Relaxed point defects in Ba4Bi2O (I4mm)

Each is one defect in a periodic cell, named by the atoms that it adds and removes. Nearby atoms may have rearranged, and its site needn't be the most stable one. Unless it was free, the lattice is the bulk crystal's, which may come from another functional.

La in place of one Ba atom (Ba31Bi16LaO8, charge -1), relaxed in r2SCAN+rVV10:
56
Lattice="-10.5191 0 0 0 -10.5191 0 -5.2596 -5.2596 18.7663" pbc="T T T"
Bi -7.949 -7.872 0.545
Bi -2.576 -7.869 0.544
Bi -7.926 -2.618 0.536
Bi -2.601 -2.607 0.535
O -5.268 -10.516 2.671
O -5.251 -5.264 2.682
O -10.517 -10.233 2.76
O -10.523 -5.553 2.755
La -10.529 -7.888 3.016
Ba -10.526 -2.63 3.038
Ba -7.875 -10.52 3.082
Ba -2.66 -10.506 3.085
Ba -5.263 -7.892 3.073
Ba -7.87 -5.28 3.084
Ba -2.652 -5.262 3.077
Ba -5.267 -2.631 3.068
Bi -7.939 -7.9 5.633
Bi -2.548 -7.896 5.627
Bi -7.893 -2.643 5.66
Bi -2.6 -2.632 5.661
Ba -10.512 -10.488 6.431
Ba -5.252 -10.511 6.441
Ba -10.52 -5.271 6.44
Ba -5.261 -5.249 6.438
Ba -2.624 -7.891 9.348
Ba -7.89 -7.889 9.351
Ba -13.138 -2.628 9.352
Ba -7.895 -2.627 9.354
Bi -10.528 -10.515 9.901
Bi -5.269 -10.513 9.887
Bi -10.528 -5.253 9.897
Bi -5.269 -5.256 9.888
O -13.152 -7.892 12.047
O -7.891 -7.891 12.047
O -13.148 -13.152 12.057
O -7.89 -13.152 12.06
Ba -5.259 -13.158 12.443
Ba -13.142 -10.518 12.446
Ba -7.9 -10.518 12.446
Ba -10.521 -7.894 12.447
Ba -5.26 -7.878 12.441
Ba -13.156 -5.261 12.443
Ba -7.885 -5.26 12.446
Ba -10.52 -13.142 12.456
Bi -5.255 -10.533 15.05
Bi -5.252 -5.272 15.047
Bi -10.514 -10.529 15.06
Bi -10.514 -5.272 15.066
Ba -13.153 -13.161 15.838
Ba -7.895 -13.16 15.84
Ba -13.152 -7.895 15.845
Ba -7.89 -7.898 15.847
Ba -5.262 -15.748 18.717
Ba -5.264 -10.569 18.716
Ba -10.525 -10.539 18.762
Ba -10.518 -5.265 18.755

La in place of one Ba atom (Ba31Bi16LaO8, atomic moments summing to 0.4 μB), loosely relaxed in r2SCAN+rVV10:
56
Lattice="-10.5191 0 0 0 -10.5191 0 -5.2596 -5.2596 18.7663" pbc="T T T"
Bi -7.944 -7.889 0.521
Bi -2.581 -7.888 0.521
Bi -7.932 -2.634 0.526
Bi -2.59 -2.626 0.526
O -5.269 -10.513 2.684
O -5.252 -5.267 2.685
O -10.517 -10.232 2.78
O -10.522 -5.552 2.777
La -10.521 -7.889 3.022
Ba -7.872 -10.509 3.089
Ba -2.659 -10.486 3.089
Ba -5.261 -7.889 3.079
Ba -7.863 -5.292 3.089
Ba -2.649 -5.269 3.086
Ba -10.525 -2.628 3.055
Ba -5.263 -2.63 3.073
Bi -7.937 -7.893 5.648
Bi -2.579 -7.889 5.646
Bi -7.907 -2.635 5.656
Bi -2.61 -2.627 5.655
Ba -10.514 -10.483 6.43
Ba -5.253 -10.513 6.441
Ba -10.523 -5.299 6.433
Ba -5.262 -5.269 6.442
Ba -7.896 -7.889 9.356
Ba -2.624 -7.89 9.354
Ba -13.139 -2.63 9.355
Ba -7.901 -2.63 9.355
Bi -10.521 -10.521 9.899
Bi -5.261 -10.521 9.887
Bi -10.52 -5.257 9.894
Bi -5.26 -5.259 9.889
O -13.149 -13.151 12.06
O -7.89 -13.151 12.062
O -13.15 -7.891 12.055
O -7.89 -7.891 12.057
Ba -5.26 -13.156 12.434
Ba -10.52 -13.143 12.449
Ba -13.143 -10.52 12.439
Ba -7.9 -10.52 12.44
Ba -10.52 -7.895 12.443
Ba -5.26 -7.882 12.434
Ba -13.156 -5.261 12.438
Ba -7.886 -5.261 12.44
Bi -5.257 -5.264 15.048
Bi -10.518 -10.518 15.06
Bi -5.258 -10.522 15.054
Bi -10.518 -5.265 15.065
Ba -13.143 -13.152 15.818
Ba -7.89 -13.155 15.816
Ba -13.149 -7.893 15.832
Ba -7.883 -7.893 15.833
Ba -5.258 -15.726 18.716
Ba -5.265 -10.572 18.717
Ba -10.519 -15.769 18.763
Ba -10.523 -10.529 18.764

La in place of one Ba atom (Ba31Bi16LaO8, charge +1), relaxed in HSE06:
56
Lattice="-10.5191 0 0 0 -10.5191 0 -5.2596 -5.2596 18.7663" pbc="T T T"
Bi -7.933 -2.632 0.547
Bi -2.586 -2.63 0.542
Bi -7.951 -7.89 0.569
Bi -2.569 -7.891 0.569
O -5.261 -10.509 2.677
O -5.26 -5.27 2.677
O -10.52 -10.213 2.79
O -10.517 -5.569 2.789
La -10.52 -7.889 3.001
Ba -7.861 -10.526 3.078
Ba -2.66 -10.526 3.073
Ba -5.259 -7.89 3.061
Ba -7.862 -5.252 3.076
Ba -2.661 -5.254 3.073
Ba -10.522 -2.627 3.063
Ba -5.26 -2.63 3.062
Bi -7.961 -7.89 5.579
Bi -2.559 -7.892 5.58
Bi -7.906 -2.631 5.642
Bi -2.614 -2.632 5.643
Ba -10.517 -10.502 6.453
Ba -5.257 -10.537 6.467
Ba -10.519 -5.281 6.453
Ba -5.262 -5.248 6.467
Ba -7.896 -7.89 9.369
Ba -2.625 -7.89 9.368
Ba -13.138 -2.631 9.37
Ba -7.902 -2.631 9.37
Bi -10.521 -10.515 9.895
Bi -5.261 -10.515 9.886
Bi -10.52 -5.265 9.895
Bi -5.261 -5.266 9.886
O -13.149 -13.149 12.061
O -7.891 -13.149 12.062
O -13.149 -7.889 12.054
O -7.891 -7.89 12.056
Ba -5.26 -13.15 12.433
Ba -10.52 -13.149 12.448
Ba -13.148 -10.52 12.441
Ba -7.894 -10.52 12.44
Ba -10.52 -7.89 12.446
Ba -5.26 -7.889 12.433
Ba -13.15 -5.26 12.44
Ba -7.893 -5.26 12.439
Bi -10.519 -10.524 15.066
Bi -5.26 -10.526 15.059
Bi -10.519 -5.258 15.068
Bi -5.26 -5.255 15.059
Ba -13.144 -13.152 15.838
Ba -7.893 -13.152 15.84
Ba -13.148 -7.891 15.825
Ba -7.888 -7.893 15.83
Ba -5.263 -15.749 18.693
Ba -5.259 -10.551 18.694
Ba -10.518 -10.518 18.743
Ba -10.519 -5.264 18.743

La in place of one Ba atom (Ba31Bi16LaO8, atomic moments summing to 0.4 μB), relaxed in HSE06:
56
Lattice="-10.5191 0 0 0 -10.5191 0 -5.2596 -5.2596 18.7663" pbc="T T T"
Bi -7.942 -7.888 0.514
Bi -2.581 -7.89 0.514
Bi -7.933 -2.633 0.537
Bi -2.59 -2.627 0.537
O -5.269 -10.511 2.676
O -5.25 -5.268 2.677
O -10.516 -10.236 2.776
O -10.521 -5.545 2.774
La -10.52 -7.888 3.024
Ba -10.52 -2.627 3.048
Ba -7.872 -10.492 3.079
Ba -2.657 -10.476 3.078
Ba -5.263 -7.889 3.064
Ba -7.864 -5.302 3.079
Ba -2.648 -5.285 3.079
Ba -5.261 -2.63 3.061
Bi -7.94 -7.89 5.646
Bi -2.578 -7.891 5.647
Bi -7.907 -2.634 5.653
Bi -2.614 -2.627 5.653
Ba -10.514 -10.468 6.44
Ba -10.523 -5.316 6.441
Ba -5.254 -10.519 6.456
Ba -5.264 -5.265 6.457
Ba -7.897 -7.89 9.365
Ba -2.624 -7.891 9.363
Ba -13.138 -2.63 9.356
Ba -7.904 -2.63 9.357
Bi -10.519 -10.519 9.9
Bi -5.26 -10.519 9.889
Bi -10.519 -5.262 9.897
Bi -5.26 -5.263 9.891
O -7.89 -13.15 12.058
O -13.148 -13.15 12.057
O -13.15 -7.89 12.057
O -7.89 -7.89 12.058
Ba -5.26 -13.157 12.427
Ba -10.52 -13.144 12.439
Ba -13.142 -10.52 12.436
Ba -7.9 -10.52 12.436
Ba -10.521 -7.896 12.443
Ba -5.26 -7.882 12.433
Ba -13.155 -5.261 12.435
Ba -7.887 -5.261 12.436
Bi -10.519 -10.52 15.062
Bi -5.26 -10.525 15.052
Bi -10.518 -5.264 15.066
Bi -5.258 -5.26 15.051
Ba -13.142 -13.152 15.826
Ba -7.894 -13.155 15.825
Ba -13.154 -7.894 15.851
Ba -7.88 -7.893 15.851
Ba -5.259 -15.707 18.718
Ba -5.263 -10.59 18.718
Ba -10.521 -15.772 18.761
Ba -10.522 -10.526 18.761

La in place of one Ba atom (Ba31Bi16LaO8, charge -1), relaxed in HSE06:
56
Lattice="-10.5191 0 0 0 -10.5191 0 -5.2596 -5.2596 18.7663" pbc="T T T"
Bi -7.935 -7.854 0.535
Bi -2.557 -7.86 0.536
Bi -7.92 -2.606 0.536
Bi -2.582 -2.592 0.536
O -5.267 -10.51 2.669
O -5.247 -5.259 2.679
O -10.516 -10.226 2.766
O -10.517 -5.539 2.767
La -10.552 -7.883 3.015
Ba -10.53 -2.643 3.031
Ba -7.881 -10.51 3.07
Ba -2.663 -10.51 3.071
Ba -5.265 -7.895 3.056
Ba -7.871 -5.311 3.065
Ba -2.655 -5.277 3.058
Ba -5.273 -2.635 3.055
Bi -7.919 -7.886 5.636
Bi -2.541 -7.889 5.629
Bi -7.889 -2.634 5.662
Bi -2.596 -2.623 5.663
Ba -10.503 -10.461 6.432
Ba -5.247 -10.5 6.451
Ba -10.516 -5.274 6.452
Ba -5.264 -5.238 6.456
Ba -7.888 -7.882 9.365
Ba -2.626 -7.886 9.361
Ba -13.135 -2.622 9.358
Ba -7.898 -2.622 9.359
Bi -10.525 -10.515 9.896
Bi -5.268 -10.516 9.893
Bi -10.526 -5.258 9.901
Bi -5.266 -5.257 9.888
O -13.148 -13.151 12.059
O -7.89 -13.153 12.061
O -13.153 -7.892 12.052
O -7.892 -7.891 12.055
Ba -10.52 -13.153 12.448
Ba -5.259 -13.149 12.436
Ba -13.152 -10.518 12.441
Ba -7.891 -10.519 12.442
Ba -10.521 -7.886 12.447
Ba -5.261 -7.887 12.441
Ba -13.146 -5.261 12.433
Ba -7.897 -5.26 12.439
Bi -5.268 -10.542 15.041
Bi -5.264 -5.28 15.05
Bi -10.528 -10.535 15.054
Bi -10.526 -5.283 15.057
Ba -13.156 -13.177 15.85
Ba -7.908 -13.18 15.852
Ba -13.167 -7.912 15.864
Ba -7.892 -7.912 15.87
Ba -5.258 -15.74 18.716
Ba -5.261 -10.584 18.713
Ba -10.523 -10.544 18.759
Ba -10.523 -5.279 18.756

Sc in place of one Ba atom (Ba31Bi16O8Sc, charge +1), relaxed in r2SCAN+rVV10:
56
Lattice="-10.5191 0 0 0 -10.5191 0 -5.2596 -5.2596 18.7663" pbc="T T T"
Ba -5.264 -5.238 0.026
Ba -5.262 -0.022 0.027
Bi -8.008 -7.893 0.587
Bi -2.512 -7.89 0.588
Bi -7.958 -2.632 0.568
Bi -2.566 -2.632 0.566
O -5.262 -10.499 2.715
O -5.26 -5.283 2.714
O -10.523 -9.941 2.784
Sc -10.527 -7.893 2.77
O -10.519 -5.853 2.785
Ba -7.911 -10.455 3.103
Ba -2.61 -10.462 3.105
Ba -5.26 -7.889 3.108
Ba -7.918 -5.318 3.103
Ba -2.608 -5.316 3.103
Ba -10.521 -2.613 3.083
Ba -5.265 -2.632 3.091
Bi -7.945 -7.89 5.598
Bi -2.569 -7.891 5.593
Bi -7.944 -2.629 5.63
Bi -2.576 -2.634 5.63
Ba -5.253 -10.543 6.433
Ba -10.516 -10.414 6.414
Ba -10.518 -5.368 6.412
Ba -5.263 -5.24 6.433
Ba -13.12 -2.633 9.347
Ba -7.917 -2.631 9.346
Ba -7.887 -7.891 9.365
Ba -2.63 -7.889 9.363
Bi -10.52 -10.508 9.884
Bi -5.259 -10.518 9.881
Bi -10.518 -5.272 9.886
Bi -5.26 -5.263 9.877
O -13.145 -13.15 12.057
O -7.894 -13.15 12.056
O -13.15 -7.89 12.06
O -7.889 -7.891 12.063
Ba -10.52 -13.154 12.447
Ba -5.26 -13.145 12.417
Ba -13.153 -10.522 12.437
Ba -7.889 -10.522 12.439
Ba -10.52 -7.884 12.448
Ba -5.26 -7.895 12.44
Ba -13.142 -5.259 12.437
Ba -7.899 -5.26 12.439
Bi -10.52 -10.525 15.097
Bi -5.258 -10.53 15.06
Bi -10.518 -5.256 15.093
Bi -5.259 -5.25 15.065
Ba -13.144 -13.151 15.827
Ba -7.892 -13.15 15.828
Ba -13.15 -7.89 15.833
Ba -7.886 -7.894 15.83
Ba -5.263 -15.732 18.679
Ba -5.259 -10.567 18.681

Sc in place of one Ba atom (Ba31Bi16O8Sc, charge -1, atomic moments summing to 0.8 μB), loosely relaxed in r2SCAN+rVV10:
56
Lattice="-10.5191 0 0 0 -10.5191 0 -5.2596 -5.2596 18.7663" pbc="T T T"
Ba -5.264 -5.24 0.015
Ba -5.249 -0.021 0.013
Bi -7.944 -7.89 0.564
Bi -2.593 -7.884 0.574
Bi -7.973 -2.642 0.569
Bi -2.568 -2.62 0.564
O -5.266 -10.506 2.723
O -5.255 -5.27 2.724
O -10.52 -9.973 2.831
O -10.524 -5.815 2.825
Sc -10.539 -7.891 2.88
Ba -10.522 -2.608 3.024
Ba -2.604 -10.451 3.079
Ba -7.923 -10.433 3.087
Ba -5.256 -7.888 3.084
Ba -7.926 -5.344 3.082
Ba -2.6 -5.328 3.089
Ba -5.266 -2.63 3.083
Bi -7.914 -7.893 5.643
Bi -2.58 -7.9 5.632
Bi -7.931 -2.637 5.644
Bi -2.579 -2.641 5.65
Ba -10.52 -5.387 6.348
Ba -5.256 -10.545 6.414
Ba -10.514 -10.393 6.351
Ba -5.268 -5.228 6.414
Ba -7.89 -7.896 9.35
Ba -2.625 -7.89 9.345
Ba -13.108 -2.637 9.328
Ba -7.926 -2.63 9.332
Bi -10.523 -10.506 9.869
Bi -5.261 -10.515 9.869
Bi -10.52 -5.262 9.862
Bi -5.263 -5.252 9.874
O -13.145 -13.152 12.047
O -7.896 -13.152 12.049
O -13.15 -7.89 12.049
O -7.892 -7.893 12.053
Ba -5.26 -13.158 12.414
Ba -13.141 -10.52 12.447
Ba -10.522 -13.141 12.462
Ba -7.9 -10.522 12.455
Ba -10.522 -7.896 12.467
Ba -5.26 -7.884 12.454
Ba -13.153 -5.261 12.455
Ba -7.889 -5.261 12.45
Bi -5.251 -10.529 15.044
Bi -5.251 -5.267 15.037
Bi -10.512 -10.524 15.064
Bi -10.506 -5.268 15.07
Ba -7.862 -13.158 15.857
Ba -13.177 -13.144 15.859
Ba -13.166 -7.901 15.872
Ba -7.873 -7.883 15.877
Ba -5.27 -15.602 18.716
Ba -5.25 -10.69 18.716

Sc in place of one Ba atom (Ba31Bi16O8Sc, atomic moments summing to 0.5 μB), loosely relaxed in r2SCAN+rVV10:
56
Lattice="-10.5191 0 0 0 -10.5191 0 -5.2596 -5.2596 18.7663" pbc="T T T"
Ba -5.265 -5.251 0.027
Ba -5.255 -0.018 0.018
Bi -7.957 -7.903 0.54
Bi -2.573 -7.898 0.535
Bi -7.961 -2.634 0.563
Bi -2.565 -2.637 0.563
O -5.267 -10.509 2.707
O -5.26 -5.281 2.713
O -10.524 -10.044 2.806
O -10.52 -5.863 2.787
Sc -10.514 -7.937 2.855
Ba -7.887 -10.433 3.098
Ba -2.639 -10.417 3.096
Ba -5.262 -7.871 3.082
Ba -7.947 -5.34 3.087
Ba -2.57 -5.347 3.088
Ba -5.26 -2.645 3.087
Ba -10.526 -2.468 3.056
Bi -7.939 -7.891 5.624
Bi -2.591 -7.892 5.629
Bi -7.942 -2.631 5.628
Bi -2.581 -2.632 5.631
Ba -5.252 -10.549 6.424
Ba -10.52 -10.388 6.381
Ba -10.524 -5.384 6.364
Ba -5.267 -5.239 6.413
Ba -7.887 -7.888 9.345
Ba -2.628 -7.886 9.346
Ba -13.114 -2.63 9.326
Ba -7.921 -2.626 9.327
Bi -10.519 -10.509 9.871
Bi -5.257 -10.518 9.872
Bi -10.516 -5.266 9.865
Bi -5.259 -5.259 9.866
O -13.143 -13.148 12.043
O -7.892 -13.147 12.043
O -7.887 -7.888 12.047
O -13.15 -7.887 12.051
Ba -10.518 -13.149 12.421
Ba -5.259 -13.144 12.406
Ba -13.149 -10.518 12.432
Ba -7.887 -10.517 12.432
Ba -5.258 -7.888 12.445
Ba -13.145 -5.259 12.433
Ba -7.891 -5.26 12.431
Ba -10.519 -7.885 12.452
Bi -5.257 -5.25 15.048
Bi -10.517 -10.515 15.074
Bi -5.256 -10.53 15.056
Bi -10.515 -5.262 15.069
Ba -13.131 -13.148 15.823
Ba -7.901 -13.147 15.824
Ba -13.172 -7.892 15.852
Ba -7.858 -7.896 15.854
Ba -5.267 -15.635 18.708
Ba -5.262 -10.667 18.744

Sc in place of one Ba atom (Ba31Bi16O8Sc, charge +1), loosely relaxed in HSE06:
56
Lattice="-10.5191 0 0 0 -10.5191 0 -5.2596 -5.2596 18.7663" pbc="T T T"
Ba -5.264 -5.232 0.022
Ba -5.26 -0.031 0.021
Bi -8.008 -7.893 0.582
Bi -2.513 -7.89 0.583
Bi -7.974 -2.631 0.573
Bi -2.547 -2.63 0.572
O -5.26 -10.494 2.699
O -5.259 -5.283 2.699
O -10.521 -9.934 2.778
Sc -10.524 -7.892 2.759
O -10.517 -5.859 2.778
Ba -7.907 -10.442 3.094
Ba -2.612 -10.445 3.092
Ba -5.26 -7.887 3.099
Ba -7.914 -5.336 3.092
Ba -2.609 -5.332 3.091
Ba -10.52 -2.61 3.082
Ba -5.263 -2.63 3.086
Bi -7.95 -7.889 5.603
Bi -2.565 -7.892 5.599
Bi -7.946 -2.627 5.627
Bi -2.578 -2.634 5.627
Ba -10.516 -10.404 6.43
Ba -10.52 -5.379 6.427
Ba -5.253 -10.551 6.455
Ba -5.264 -5.235 6.455
Ba -7.89 -7.891 9.369
Ba -2.631 -7.889 9.368
Ba -13.122 -2.632 9.351
Ba -7.919 -2.63 9.352
Bi -10.519 -10.513 9.888
Bi -5.259 -10.519 9.879
Bi -10.518 -5.27 9.89
Bi -5.261 -5.264 9.875
O -13.145 -13.15 12.054
O -7.894 -13.149 12.054
O -13.15 -7.89 12.059
O -7.889 -7.89 12.06
Ba -10.52 -13.157 12.44
Ba -5.26 -13.143 12.411
Ba -13.155 -10.522 12.434
Ba -7.886 -10.522 12.435
Ba -10.52 -7.883 12.444
Ba -5.26 -7.897 12.439
Ba -13.141 -5.259 12.435
Ba -7.9 -5.259 12.434
Bi -10.52 -10.529 15.099
Bi -5.26 -10.532 15.061
Bi -10.519 -5.253 15.098
Bi -5.26 -5.248 15.063
Ba -13.144 -13.152 15.841
Ba -7.892 -13.152 15.842
Ba -13.147 -7.891 15.851
Ba -7.889 -7.894 15.851
Ba -5.265 -15.719 18.674
Ba -5.258 -10.58 18.677

Sc in place of one Ba atom (Ba31Bi16O8Sc, atomic moments summing to 0.6 μB), loosely relaxed in HSE06:
56
Lattice="-10.5191 0 0 0 -10.5191 0 -5.2596 -5.2596 18.7663" pbc="T T T"
Ba -5.268 -5.254 0.03
Ba -5.255 -0.013 0.017
Bi -7.945 -7.906 0.522
Bi -2.581 -7.9 0.519
Bi -7.971 -2.632 0.564
Bi -2.555 -2.637 0.565
O -5.262 -10.501 2.694
O -5.257 -5.281 2.701
O -10.519 -10.069 2.81
O -10.517 -5.859 2.786
Sc -10.513 -7.943 2.888
Ba -7.881 -10.416 3.084
Ba -2.637 -10.409 3.086
Ba -5.266 -7.865 3.07
Ba -7.954 -5.354 3.075
Ba -2.561 -5.351 3.077
Ba -5.258 -2.647 3.072
Ba -10.524 -2.453 3.052
Bi -7.931 -7.891 5.626
Bi -2.594 -7.891 5.632
Bi -7.938 -2.628 5.628
Bi -2.585 -2.631 5.626
Ba -5.252 -10.546 6.437
Ba -10.52 -10.38 6.397
Ba -10.523 -5.385 6.381
Ba -5.267 -5.238 6.425
Ba -13.119 -2.632 9.335
Ba -7.92 -2.629 9.335
Ba -7.887 -7.887 9.359
Ba -2.633 -7.884 9.36
Bi -10.52 -10.509 9.878
Bi -5.259 -10.519 9.881
Bi -10.518 -5.266 9.874
Bi -5.26 -5.257 9.875
O -13.143 -13.148 12.045
O -7.893 -13.147 12.044
O -7.887 -7.888 12.049
O -13.15 -7.887 12.051
Ba -10.519 -13.153 12.417
Ba -5.259 -13.145 12.4
Ba -13.152 -10.518 12.426
Ba -7.89 -10.517 12.427
Ba -10.519 -7.884 12.445
Ba -5.259 -7.892 12.437
Ba -13.143 -5.259 12.423
Ba -7.899 -5.259 12.424
Bi -5.259 -10.528 15.047
Bi -5.26 -5.253 15.044
Bi -10.519 -10.514 15.06
Bi -10.517 -5.267 15.056
Ba -13.129 -13.151 15.822
Ba -7.906 -13.147 15.82
Ba -13.174 -7.894 15.871
Ba -7.862 -7.899 15.869
Ba -5.264 -15.633 18.716
Ba -5.256 -10.674 18.755

Sc in place of one Ba atom (Ba31Bi16O8Sc, charge -1, atomic moments summing to 0.8 μB), relaxed in HSE06:
56
Lattice="-10.5191 0 0 0 -10.5191 0 -5.2596 -5.2596 18.7663" pbc="T T T"
Ba -5.274 -5.252 0.008
Ba -5.246 -0.01 0.005
Bi -7.918 -7.892 0.551
Bi -2.608 -7.883 0.551
Bi -7.98 -2.637 0.581
Bi -2.547 -2.618 0.578
O -5.262 -10.501 2.712
O -5.254 -5.273 2.714
O -10.517 -9.992 2.847
O -10.517 -5.798 2.844
Sc -10.525 -7.892 2.912
Ba -10.518 -2.609 3.019
Ba -7.918 -10.421 3.065
Ba -2.601 -10.421 3.069
Ba -5.257 -7.887 3.068
Ba -7.925 -5.358 3.067
Ba -2.596 -5.352 3.069
Ba -5.266 -2.63 3.057
Bi -7.907 -7.893 5.65
Bi -2.606 -7.892 5.644
Bi -7.934 -2.628 5.629
Bi -2.584 -2.637 5.631
Ba -5.255 -10.537 6.424
Ba -10.518 -10.38 6.366
Ba -10.52 -5.4 6.362
Ba -5.267 -5.245 6.426
Ba -13.11 -2.637 9.348
Ba -7.93 -2.629 9.35
Ba -7.889 -7.894 9.369
Ba -2.629 -7.887 9.368
Bi -10.523 -10.513 9.874
Bi -5.262 -10.523 9.875
Bi -10.521 -5.266 9.872
Bi -5.262 -5.255 9.874
O -13.144 -13.151 12.05
O -7.896 -13.15 12.05
O -13.149 -7.889 12.054
O -7.891 -7.892 12.054
Ba -5.26 -13.151 12.4
Ba -13.148 -10.52 12.439
Ba -7.896 -10.522 12.45
Ba -5.26 -7.89 12.444
Ba -13.144 -5.261 12.446
Ba -7.898 -5.261 12.44
Ba -10.522 -13.152 12.46
Ba -10.52 -7.888 12.458
Bi -5.256 -10.516 15.036
Bi -5.257 -5.276 15.034
Bi -10.519 -10.523 15.061
Bi -10.514 -5.268 15.064
Ba -7.843 -13.166 15.862
Ba -13.195 -13.139 15.863
Ba -13.154 -7.908 15.894
Ba -7.884 -7.878 15.894
Ba -5.275 -15.571 18.706
Ba -5.245 -10.726 18.71
